Relaxed structures from a DFT study of these cases, among others:
- the reaction Zn* + F* + C2H6(g) → Zn(C2H5)* + HF(g) at a top Zn atom (originally bonded to 5 F) on ZnF2(110)
- the reaction Zn(C2H5)* + F* → Zn vacancy + ZnF(C2H5)(g) at a top Zn atom (originally bonded to 5 F) on ZnF2(110)
- the reaction Zn* + 2 F* → Zn vacancy + ZnF2(g) at a top Zn atom (originally bonded to 5 F) on ZnF2(110)
- the reaction Zn* + 2 F* + C2H6(g) → Zn vacancy + ZnF(C2H5)(g) + HF(g) at a top Zn atom (originally bonded to 5 F) on ZnF2(110)
- the vacancy left by removing a top Zn atom (originally bonded to 5 F) and 2 F on ZnF2(110)
- the etch reaction ZnF2(s) + C2H6(g) → ZnF(C2H5)(g) + HF(g) of bulk ZnF2 (P42/mnm)
- the reaction Zn* + F* + Zn(C2H5)2(g) → Zn(C2H5)* + ZnF(C2H5)(g) at a top Zn atom (originally bonded to 5 F) on ZnF2(110)
- the reaction Zn* + 2 F* + Zn(C2H5)2(g) → Zn vacancy + 2 ZnF(C2H5)(g) at a top Zn atom (originally bonded to 5 F) on ZnF2(110)

They can include metastable forms and reference structures, such as a clean host or a free molecule. Learned potentials proposed many of the starting structures, and made any amorphous part.

A slab (C2F95H5Zn48), relaxed in r2SCAN+rVV10 with the first 40 atoms held:
150
Lattice="13.2354 0 0 6.6177 12.4841 0 0 0 30" pbc="T T F"
F 0.038 0 6
F 6.654 0 6
F 6.655 3.121 6
F 13.273 3.121 6
F 6.655 6.242 6
F 13.272 6.242 6
F 6.656 9.364 6
F 13.272 9.363 6
F 4.474 1.561 6.997
F 11.092 1.561 6.997
F 4.474 4.682 6.997
F 11.091 4.682 6.997
F 4.474 7.803 6.997
F 11.091 7.803 6.997
F 11.091 10.924 6.997
F 17.709 10.924 6.997
Zn 6.56 1.561 7.133
Zn 13.178 1.561 7.133
Zn 6.56 4.682 7.133
Zn 13.178 4.682 7.133
Zn 6.56 7.803 7.133
Zn 13.178 7.803 7.133
Zn 6.56 10.924 7.133
Zn 13.178 10.924 7.133
F 2.024 1.561 7.246
F 8.642 1.561 7.245
F 8.642 4.682 7.246
F 15.259 4.682 7.246
F 8.642 7.803 7.246
F 15.259 7.803 7.245
F 8.642 10.924 7.246
F 15.259 10.924 7.246
Zn 3.267 0 7.312
Zn 9.885 0 7.311
Zn 3.267 3.121 7.311
Zn 9.884 3.121 7.311
Zn 9.884 6.242 7.312
Zn 16.502 6.242 7.311
Zn 9.884 9.363 7.312
Zn 16.502 9.363 7.311
F 6.47 6.262 8.547
F 19.689 12.462 8.535
F 6.476 3.124 8.556
F 13.092 3.125 8.552
F 13.085 6.25 8.554
F 6.47 9.366 8.559
F 13.082 9.366 8.555
F 13.078 12.474 8.551
F 3.386 3.124 9.262
F 9.988 3.175 9.272
F 9.952 6.233 9.32
F 3.411 6.253 9.267
F 9.962 9.327 9.276
F 16.664 9.373 9.268
F 9.977 12.463 9.264
F 16.657 12.471 9.261
F 7.922 1.532 10.443
F 1.325 1.573 10.392
F 14.562 4.698 10.444
F 14.568 7.817 10.428
F 14.561 10.923 10.439
Zn 13.224 0.037 10.492
Zn 9.918 1.575 10.509
F 7.93 4.666 10.508
Zn 6.607 6.216 10.506
Zn 13.222 6.256 10.548
Zn 6.6 9.366 10.546
F 7.896 10.92 10.525
Zn 9.914 10.912 10.539
F 5.273 1.53 10.611
Zn 3.299 1.563 10.554
F 11.918 1.575 10.599
Zn 6.609 3.099 10.56
Zn 13.224 3.141 10.557
Zn 3.302 4.684 10.564
F 5.281 4.664 10.597
F 7.896 7.822 10.574
Zn 16.541 7.804 10.556
Zn 13.232 9.365 10.553
Zn 16.543 10.924 10.562
Zn 13.219 12.471 10.554
F 11.911 4.699 10.662
F 5.3 7.832 10.691
Zn 9.921 7.767 10.65
F 11.913 7.819 10.661
F 11.9 10.913 10.656
F 18.548 10.919 10.73
Zn 9.915 4.708 10.762
F 9.868 3.015 11.842
F 9.786 9.406 11.844
F 16.509 12.47 11.847
F 3.208 0.003 11.852
F 3.241 3.121 11.861
F 16.524 6.257 11.872
F 16.484 9.361 11.866
F 9.842 6.31 12.028
F 0.114 0.149 12.484
F 6.553 3.023 12.549
F 13.476 3.093 12.542
F 6.586 6.172 12.485
F 13.447 6.292 12.526
F 13.412 9.396 12.549
F 13.33 12.451 12.559
F 6.623 9.398 12.741
F 11.308 4.529 13.504
F 8.603 4.525 13.589
Zn 6.66 11.104 13.721
Zn 3.33 0.033 13.806
Zn 9.974 0.002 13.798
Zn 3.327 3.139 13.815
Zn 3.379 6.252 13.827
Zn 6.703 7.647 13.774
F 11.2 7.924 13.753
Zn 9.942 9.399 13.801
Zn 16.552 9.358 13.812
Zn 9.953 3.134 13.86
Zn 13.261 4.705 13.919
Zn 6.661 1.538 13.994
F 11.216 1.527 13.954
F 4.561 1.577 13.957
Zn 13.271 1.637 14.025
Zn 6.682 4.605 13.982
F 4.589 4.689 13.973
Zn 13.237 7.815 13.955
F 4.66 7.867 14.021
Zn 13.273 10.923 13.984
F 17.878 10.878 13.985
F 11.156 10.96 13.961
F 8.734 1.517 14.066
F 2.11 1.575 14.136
F 15.363 4.704 14.085
Zn 10.07 6.178 14.15
F 15.402 7.784 14.116
F 15.4 10.935 14.103
F 8.654 10.987 14.051
F 8.523 8.165 14.231
F 13.216 3.183 15.147
F 6.611 6.24 15.066
F 13.145 6.25 15.076
F 13.261 9.365 15.113
F 13.205 12.467 15.134
F 19.827 12.453 15.07
F 6.63 3.085 15.165
H 9.142 3.637 15.836
H 10.963 3.753 15.894
C 9.915 5.682 16.042
C 10.012 4.168 16.262
H 8.966 6.054 16.431
H 10.719 6.179 16.59
H 9.983 3.882 17.32

A slab (C2F95H5Zn48), relaxed in r2SCAN+rVV10 with the first 40 atoms held:
150
Lattice="13.2354 0 0 6.6177 12.4841 0 0 0 30" pbc="T T F"
F 0.038 0 6
F 6.654 0 6
F 6.655 3.121 6
F 13.273 3.121 6
F 6.655 6.242 6
F 13.272 6.242 6
F 6.656 9.364 6
F 13.272 9.363 6
F 4.474 1.561 6.997
F 11.092 1.561 6.997
F 4.474 4.682 6.997
F 11.091 4.682 6.997
F 4.474 7.803 6.997
F 11.091 7.803 6.997
F 11.091 10.924 6.997
F 17.709 10.924 6.997
Zn 6.56 1.561 7.133
Zn 13.178 1.561 7.133
Zn 6.56 4.682 7.133
Zn 13.178 4.682 7.133
Zn 6.56 7.803 7.133
Zn 13.178 7.803 7.133
Zn 6.56 10.924 7.133
Zn 13.178 10.924 7.133
F 2.024 1.561 7.246
F 8.642 1.561 7.245
F 8.642 4.682 7.246
F 15.259 4.682 7.246
F 8.642 7.803 7.246
F 15.259 7.803 7.245
F 8.642 10.924 7.246
F 15.259 10.924 7.246
Zn 3.267 0 7.312
Zn 9.885 0 7.311
Zn 3.267 3.121 7.311
Zn 9.884 3.121 7.311
Zn 9.884 6.242 7.312
Zn 16.502 6.242 7.311
Zn 9.884 9.363 7.312
Zn 16.502 9.363 7.311
F 13.092 3.142 8.542
F 13.083 9.343 8.544
F 13.078 12.48 8.549
F 19.694 12.482 8.55
F 6.463 3.129 8.554
F 6.465 6.243 8.558
F 13.094 6.247 8.564
F 6.464 9.361 8.555
F 10.016 0 9.256
F 3.348 3.133 9.27
F 10.021 3.186 9.276
F 3.333 6.244 9.271
F 10.025 6.221 9.314
F 10.031 9.311 9.27
F 16.585 9.359 9.27
F 10.013 12.479 9.257
F 1.326 1.531 10.381
F 7.917 1.567 10.429
F 7.929 10.916 10.434
F 14.555 10.946 10.4
Zn 9.916 1.575 10.51
Zn 13.223 3.085 10.499
F 7.929 4.694 10.523
F 7.928 7.796 10.485
F 14.528 7.786 10.544
Zn 13.226 9.399 10.503
Zn 9.918 10.917 10.521
Zn 6.608 0.017 10.561
F 11.918 1.536 10.622
Zn 3.298 1.558 10.561
F 5.273 1.558 10.623
Zn 6.606 3.129 10.55
Zn 3.295 4.682 10.563
F 5.27 4.685 10.616
F 14.527 4.708 10.556
Zn 6.601 6.246 10.556
Zn 13.202 6.247 10.551
F 5.268 7.815 10.616
Zn 9.921 7.762 10.647
Zn 16.53 7.806 10.563
Zn 6.61 9.356 10.557
F 11.909 10.945 10.628
Zn 16.537 10.926 10.563
Zn 6.611 12.467 10.56
F 11.948 4.684 10.729
F 11.948 7.808 10.747
F 18.517 10.916 10.651
Zn 9.919 4.71 10.753
F 9.864 3.026 11.843
F 9.865 9.408 11.826
F 16.444 12.482 11.832
F 3.217 0 11.851
F 3.216 3.125 11.871
F 16.47 6.245 11.867
F 16.435 9.357 11.873
F 9.908 6.295 12.004
F 13.51 2.918 12.466
F 6.565 3.086 12.539
F 6.551 6.28 12.547
F 13.431 9.546 12.488
F 6.736 0.026 12.573
F 6.682 9.375 12.555
F 6.754 12.456 12.57
F 13.379 6.274 12.764
F 11.35 4.519 13.498
F 8.637 4.576 13.608
Zn 13.279 4.488 13.655
Zn 13.272 8.01 13.724
Zn 3.345 0.011 13.806
Zn 9.968 0.013 13.781
Zn 3.32 3.123 13.823
Zn 3.346 6.25 13.81
F 11.311 7.932 13.834
Zn 9.976 9.386 13.783
Zn 16.564 9.374 13.828
F 11.229 1.536 13.913
F 4.571 1.568 13.936
Zn 9.96 3.145 13.859
Zn 6.669 4.692 13.932
F 17.815 10.931 13.886
F 11.226 10.953 13.929
Zn 13.277 1.494 14.026
Zn 6.668 1.602 13.991
F 4.524 4.676 14.007
F 4.528 7.819 14
Zn 6.684 7.807 13.987
F 8.719 7.916 13.95
Zn 6.666 10.9 13.992
Zn 13.291 11.013 14.039
F 8.745 1.539 14.083
F 15.275 4.725 14.072
F 15.282 7.772 14.096
F 15.37 10.931 14.136
F 8.753 10.95 14.098
F 2.125 1.572 14.154
Zn 9.936 6.213 14.169
F 6.632 3.162 15.127
F 13.234 3.169 15.052
F 6.652 6.233 15.104
F 6.552 9.356 15.137
F 13.288 9.361 15.085
F 6.591 0.064 15.174
F 6.601 12.444 15.168
H 10.846 3.558 15.756
H 9.041 3.77 15.937
C 10.196 5.638 16.038
C 10.033 4.127 16.247
H 11.176 5.952 16.409
H 9.455 6.163 16.646
H 10.123 3.818 17.294

A slab (C2F95H5Zn48), relaxed in r2SCAN+rVV10 with the first 40 atoms held:
150
Lattice="13.2354 0 0 6.6177 12.4841 0 0 0 30" pbc="T T F"
F 0.038 0 6
F 6.654 0 6
F 6.655 3.121 6
F 13.273 3.121 6
F 6.655 6.242 6
F 13.272 6.242 6
F 6.656 9.364 6
F 13.272 9.363 6
F 4.474 1.561 6.997
F 11.092 1.561 6.997
F 4.474 4.682 6.997
F 11.091 4.682 6.997
F 4.474 7.803 6.997
F 11.091 7.803 6.997
F 11.091 10.924 6.997
F 17.709 10.924 6.997
Zn 6.56 1.561 7.133
Zn 13.178 1.561 7.133
Zn 6.56 4.682 7.133
Zn 13.178 4.682 7.133
Zn 6.56 7.803 7.133
Zn 13.178 7.803 7.133
Zn 6.56 10.924 7.133
Zn 13.178 10.924 7.133
F 2.024 1.561 7.246
F 8.642 1.561 7.245
F 8.642 4.682 7.246
F 15.259 4.682 7.246
F 8.642 7.803 7.246
F 15.259 7.803 7.245
F 8.642 10.924 7.246
F 15.259 10.924 7.246
Zn 3.267 0 7.312
Zn 9.885 0 7.311
Zn 3.267 3.121 7.311
Zn 9.884 3.121 7.311
Zn 9.884 6.242 7.312
Zn 16.502 6.242 7.311
Zn 9.884 9.363 7.312
Zn 16.502 9.363 7.311
F 13.1 3.123 8.55
F 19.695 12.463 8.542
F 6.463 3.115 8.557
F 13.097 6.248 8.554
F 6.459 6.261 8.552
F 6.456 9.376 8.559
F 13.089 9.366 8.55
F 13.08 12.474 8.558
F 3.385 3.121 9.265
F 9.997 3.177 9.278
F 9.995 6.233 9.267
F 3.401 6.25 9.268
F 9.969 9.325 9.287
F 16.654 9.378 9.271
F 9.975 12.451 9.268
F 16.648 12.483 9.266
F 1.324 1.568 10.407
Zn 13.222 0.031 10.501
F 7.928 1.533 10.463
Zn 9.919 1.593 10.531
Zn 13.231 3.134 10.547
F 7.917 4.657 10.469
F 14.566 4.7 10.467
Zn 6.625 6.22 10.523
Zn 13.218 6.252 10.546
F 7.886 7.839 10.533
F 14.567 7.812 10.452
Zn 6.59 9.362 10.55
Zn 13.231 9.368 10.539
F 14.558 10.922 10.459
F 5.279 1.54 10.633
Zn 3.303 1.555 10.551
F 11.916 1.576 10.603
Zn 6.611 3.105 10.567
Zn 3.309 4.683 10.567
F 5.282 4.67 10.626
Zn 9.921 7.751 10.633
Zn 16.543 7.806 10.554
F 7.899 10.914 10.553
Zn 9.912 10.893 10.564
Zn 16.541 10.934 10.564
Zn 13.217 12.474 10.562
Zn 9.917 4.731 10.729
F 11.939 4.688 10.687
F 5.293 7.824 10.698
F 11.936 7.82 10.671
F 11.901 10.911 10.653
F 18.544 10.917 10.736
F 9.842 12.479 11.847
F 3.221 3.117 11.861
F 9.88 3.061 11.865
F 9.825 6.289 11.884
F 16.517 6.259 11.875
F 9.82 9.372 11.887
F 16.47 9.364 11.868
F 16.516 12.481 11.855
F 0.087 0.151 12.496
F 13.444 3.089 12.548
F 6.63 6.187 12.512
F 6.633 3.041 12.564
F 13.457 6.283 12.56
F 13.368 9.381 12.553
F 13.317 12.435 12.57
F 6.64 9.377 12.742
Zn 6.661 11.087 13.721
Zn 3.351 0.006 13.8
Zn 9.981 0.017 13.807
Zn 3.33 3.127 13.813
F 11.31 4.6 13.755
Zn 3.449 6.256 13.82
Zn 6.751 7.636 13.827
Zn 9.885 9.332 13.841
Zn 16.546 9.36 13.812
F 4.565 1.554 13.919
Zn 9.935 3.178 13.857
F 8.645 4.58 13.88
F 4.599 4.66 13.938
Zn 13.317 4.667 13.879
Zn 13.265 7.826 13.899
Zn 6.663 1.533 13.998
F 11.209 1.568 13.977
Zn 6.718 4.599 14.031
F 11.138 7.821 13.994
F 4.66 7.884 14.02
F 11.141 10.887 13.982
Zn 13.255 10.915 14.003
F 17.87 10.887 13.975
F 8.649 11.013 14.011
F 8.728 1.515 14.061
F 2.116 1.568 14.127
Zn 13.269 1.62 14.051
F 15.375 4.734 14.104
F 15.396 7.758 14.118
F 15.391 10.934 14.101
F 8.411 8.334 14.52
F 6.524 6.232 15.105
Zn 10.77 6.165 15.058
F 12.937 6.251 15.069
F 13.28 9.327 15.11
F 19.807 12.436 15.079
F 13.18 12.456 15.144
F 6.555 3.056 15.187
F 13.296 3.187 15.157
H 9.302 3.411 15.924
H 11.046 3.498 16.367
C 10.041 3.855 16.613
C 9.928 5.385 16.62
H 8.883 5.695 16.672
H 10.434 5.788 17.5
H 9.78 3.417 17.582

A slab (C2F95H5Zn48), relaxed in r2SCAN+rVV10 with the first 40 atoms held:
150
Lattice="13.2354 0 0 6.6177 12.4841 0 0 0 30" pbc="T T F"
F 0.038 0 6
F 6.654 0 6
F 6.655 3.121 6
F 13.273 3.121 6
F 6.655 6.242 6
F 13.272 6.242 6
F 6.656 9.364 6
F 13.272 9.363 6
F 4.474 1.561 6.997
F 11.092 1.561 6.997
F 4.474 4.682 6.997
F 11.091 4.682 6.997
F 4.474 7.803 6.997
F 11.091 7.803 6.997
F 11.091 10.924 6.997
F 17.709 10.924 6.997
Zn 6.56 1.561 7.133
Zn 13.178 1.561 7.133
Zn 6.56 4.682 7.133
Zn 13.178 4.682 7.133
Zn 6.56 7.803 7.133
Zn 13.178 7.803 7.133
Zn 6.56 10.924 7.133
Zn 13.178 10.924 7.133
F 2.024 1.561 7.246
F 8.642 1.561 7.245
F 8.642 4.682 7.246
F 15.259 4.682 7.246
F 8.642 7.803 7.246
F 15.259 7.803 7.245
F 8.642 10.924 7.246
F 15.259 10.924 7.246
Zn 3.267 0 7.312
Zn 9.885 0 7.311
Zn 3.267 3.121 7.311
Zn 9.884 3.121 7.311
Zn 9.884 6.242 7.312
Zn 16.502 6.242 7.311
Zn 9.884 9.363 7.312
Zn 16.502 9.363 7.311
F 6.449 3.122 8.547
F 13.095 3.139 8.548
F 13.092 9.348 8.55
F 6.447 9.366 8.547
F 13.082 -0.001 8.556
F 6.447 6.241 8.551
F 13.104 6.244 8.572
F 13.085 12.481 8.555
F 10.016 0.011 9.261
F 3.357 3.124 9.272
F 10.024 3.191 9.284
F 3.348 6.244 9.269
F 10.054 6.223 9.266
F 10.028 9.308 9.278
F 16.595 9.367 9.273
F 10.012 12.469 9.263
F 1.33 1.538 10.405
F 7.927 1.568 10.435
F 7.934 10.914 10.438
F 14.561 10.942 10.421
Zn 9.924 1.594 10.53
Zn 6.605 3.122 10.532
Zn 13.229 3.093 10.511
F 7.905 4.683 10.496
Zn 6.607 6.244 10.545
F 7.904 7.803 10.456
F 14.538 7.784 10.545
Zn 6.609 9.361 10.538
Zn 13.231 9.392 10.515
Zn 9.923 10.9 10.542
Zn 6.618 0.013 10.567
Zn 3.305 1.549 10.565
F 11.922 1.539 10.636
F 5.281 1.555 10.637
Zn 3.297 4.679 10.558
F 5.272 4.683 10.636
F 14.537 4.709 10.555
Zn 13.201 6.247 10.571
Zn 9.919 7.75 10.637
F 5.271 7.811 10.638
Zn 16.532 7.81 10.558
F 11.914 10.943 10.641
Zn 16.543 10.936 10.568
Zn 6.62 12.472 10.567
Zn 9.919 4.733 10.724
F 18.525 10.92 10.661
F 11.965 4.679 10.768
F 11.961 7.813 10.756
F 9.842 0.012 11.839
F 3.232 3.124 11.876
F 9.872 3.07 11.865
F 16.48 6.244 11.86
F 9.835 6.281 11.875
F 9.864 9.385 11.857
F 16.458 9.359 11.879
F 9.841 12.474 11.855
F 13.478 2.941 12.489
F 6.617 3.087 12.533
F 6.713 9.365 12.546
F 13.416 9.526 12.507
F 6.756 0.032 12.581
F 6.522 6.267 12.567
F 6.776 12.448 12.58
F 13.403 6.275 12.794
Zn 13.244 4.496 13.706
Zn 9.996 0.039 13.787
Zn 3.333 3.111 13.827
F 8.65 4.625 13.812
F 11.338 4.596 13.788
Zn 16.533 6.247 13.796
Zn 13.244 8.006 13.775
Zn 10.039 9.309 13.805
Zn 16.577 9.38 13.831
Zn 9.986 12.459 13.807
F 11.258 1.548 13.923
F 4.593 1.561 13.921
Zn 10.004 3.198 13.856
Zn 6.639 4.657 13.875
Zn 6.652 7.827 13.916
F 11.261 10.943 13.935
F 17.843 10.928 13.887
Zn 13.305 1.49 14.039
Zn 6.695 1.597 14.003
F 4.537 4.703 14.021
F 4.543 7.788 14.019
Zn 6.7 10.896 14.002
Zn 13.321 11.014 14.044
F 2.154 1.537 14.143
F 8.774 1.588 14.082
F 15.286 4.701 14.075
F 15.298 7.789 14.096
F 8.722 7.862 14.099
F 11.339 7.929 14.076
F 8.79 10.882 14.095
F 15.404 10.963 14.12
F 13.312 3.14 15.084
F 6.572 3.174 15.123
F 6.954 6.235 15.088
Zn 9.151 6.206 15.091
F 6.542 9.328 15.126
F 13.396 9.39 15.111
F 6.631 0.07 15.187
F 6.643 12.43 15.179
H 10.711 3.459 15.854
H 8.953 3.459 16.276
C 9.942 3.84 16.55
C 9.99 5.37 16.629
H 11.019 5.715 16.751
H 10.205 3.365 17.5
H 9.441 5.705 17.514
